Relaxed surfaces of Tm3Pd2Hg3 (P-62m)

Miller indices refer to the conventional cell with roughly a = 7.5 Å, c = 3.6 Å. A slab's termination, or an adsorbate's site, needn't be the most stable one. Unless it was free, the lattice is the bulk crystal's, which may come from another functional.

A (11-21) slab (12 Hg, 8 Pd and 12 Tm atoms), relaxed in r2SCAN with the first 16 atoms held:
32
Lattice="8.2957 0 0 -1.8165 8.0944 0 0 0 24.432" pbc="T T F"
Hg 1.258 1.572 6.616
Tm 3.236 4.042 7.058
Hg 6.114 5.244 7.243
Hg 3.778 7.114 7.243
Tm 6.639 2.213 7.602
Tm 0.705 6.962 7.602
Pd 3.915 1.361 7.738
Pd 0.471 4.118 7.738
Hg 6.239 7.794 8.99
Tm 1.72 2.149 9.514
Hg 4.684 3.396 9.738
Hg 2.288 5.314 9.738
Tm 5.091 0.265 10.124
Tm -0.856 5.025 10.124
Pd 7.256 2.156 10.352
Pd 0.515 7.552 10.352
Hg 4.708 5.882 11.573
Tm 0.17 0.212 12.134
Hg 3.122 1.485 12.338
Hg 0.765 3.372 12.338
Tm 5.896 3.079 12.744
Tm 1.713 6.428 12.744
Pd 5.683 0.191 13.021
Pd -1.058 5.587 13.021
Hg 3.144 3.928 14.393
Tm 5.078 6.344 14.706
Hg 7.528 1.417 14.978
Hg -0.266 7.656 14.978
Tm 4.29 1.152 15.198
Tm 0.184 4.438 15.198
Pd 5.797 3.634 15.374
Pd 2.277 6.452 15.374

A (11-21) slab with O added as an adsorbate (12 Hg, 1 O, 8 Pd and 12 Tm atoms), relaxed in r2SCAN with the first 16 atoms held:
33
Lattice="8.2957 0 0 -1.8165 8.0944 0 0 0 24.432" pbc="T T F"
Hg 1.258 1.572 6.616
Tm 3.236 4.042 7.058
Hg 6.114 5.244 7.243
Hg 3.778 7.114 7.243
Tm 6.639 2.213 7.602
Tm 0.705 6.962 7.602
Pd 3.915 1.361 7.738
Pd 0.471 4.118 7.738
Hg 6.239 7.794 8.99
Tm 1.72 2.149 9.514
Hg 4.684 3.396 9.738
Hg 2.288 5.314 9.738
Tm 5.091 0.265 10.124
Tm -0.856 5.025 10.124
Pd 7.256 2.156 10.352
Pd 0.515 7.552 10.352
Hg 4.759 5.945 11.525
Tm 0.13 0.162 12.133
Hg 3.101 1.454 12.316
Hg 0.74 3.344 12.316
Tm 5.97 2.976 12.733
Tm 1.596 6.477 12.733
Pd 5.583 0.184 13.097
Pd -1.044 5.488 13.097
Hg 3.327 4.156 13.582
Tm 5.03 6.284 14.688
Hg 7.376 1.279 15.034
Hg -0.367 7.477 15.034
Pd 6.037 3.687 15.283
Pd 2.276 6.698 15.283
Tm 3.737 1.689 15.386
Tm 0.829 4.016 15.386
O 2.168 2.708 16.101

A (11-21) slab with O added as an adsorbate (12 Hg, 1 O, 8 Pd and 12 Tm atoms), relaxed in r2SCAN with the first 16 atoms held:
33
Lattice="8.2957 0 0 -1.8165 8.0944 0 0 0 24.432" pbc="T T F"
Pd 5.787 3.632 6.58
Pd 2.277 6.442 6.58
Tm 4.309 1.133 6.769
Tm 0.162 4.453 6.769
Hg 7.527 1.42 6.988
Hg -0.263 7.655 6.988
Tm 5.073 6.337 7.27
Hg 3.133 3.914 7.563
Pd 5.702 0.214 8.99
Pd -1.039 5.611 8.99
Tm 5.885 3.084 9.218
Tm 1.72 6.418 9.218
Hg 3.13 1.454 9.604
Hg 0.733 3.373 9.604
Tm 0.166 0.207 9.829
Hg 4.684 5.852 10.352
Pd 7.212 2.228 11.672
Pd 0.518 7.527 11.653
Tm 5.093 0.285 11.819
Tm -0.857 5.029 11.844
Hg 4.621 3.389 12.209
Hg 2.284 5.259 12.202
Tm 1.723 2.162 12.386
Hg 6.214 7.876 12.888
Pd 3.832 1.192 14.096
Pd 0.417 4.069 14.17
Tm 0.743 6.894 14.368
Tm 6.478 2.275 14.599
Hg 3.794 7.049 14.692
Hg 6.334 5.544 14.836
Tm 3.385 3.956 15.054
Hg 1.209 1.543 15.272
O 5.129 3.265 15.744

A (11-21) slab (12 Hg, 8 Pd and 12 Tm atoms), relaxed in r2SCAN with the first 16 atoms held:
32
Lattice="8.2957 0 0 -1.8165 8.0944 0 0 0 24.432" pbc="T T F"
Pd 5.787 3.632 6.58
Pd 2.277 6.442 6.58
Tm 4.309 1.133 6.769
Tm 0.162 4.453 6.769
Hg 7.527 1.42 6.988
Hg -0.263 7.655 6.988
Tm 5.073 6.337 7.27
Hg 3.133 3.914 7.563
Pd 5.702 0.214 8.99
Pd -1.039 5.611 8.99
Tm 5.885 3.084 9.218
Tm 1.72 6.418 9.218
Hg 3.13 1.454 9.604
Hg 0.733 3.373 9.604
Tm 0.166 0.207 9.829
Hg 4.684 5.852 10.352
Pd 7.25 2.173 11.657
Pd 0.534 7.548 11.656
Tm 5.099 0.285 11.845
Tm -0.837 5.035 11.845
Hg 4.67 3.403 12.224
Hg 2.296 5.295 12.217
Tm 1.729 2.157 12.391
Hg 6.249 7.804 12.996
Pd 3.906 1.354 14.211
Pd 0.469 4.104 14.211
Tm 6.62 2.216 14.379
Tm 0.717 6.941 14.378
Hg 6.115 5.242 14.728
Hg 3.778 7.107 14.729
Tm 3.23 4.034 14.903
Hg 1.257 1.564 15.316
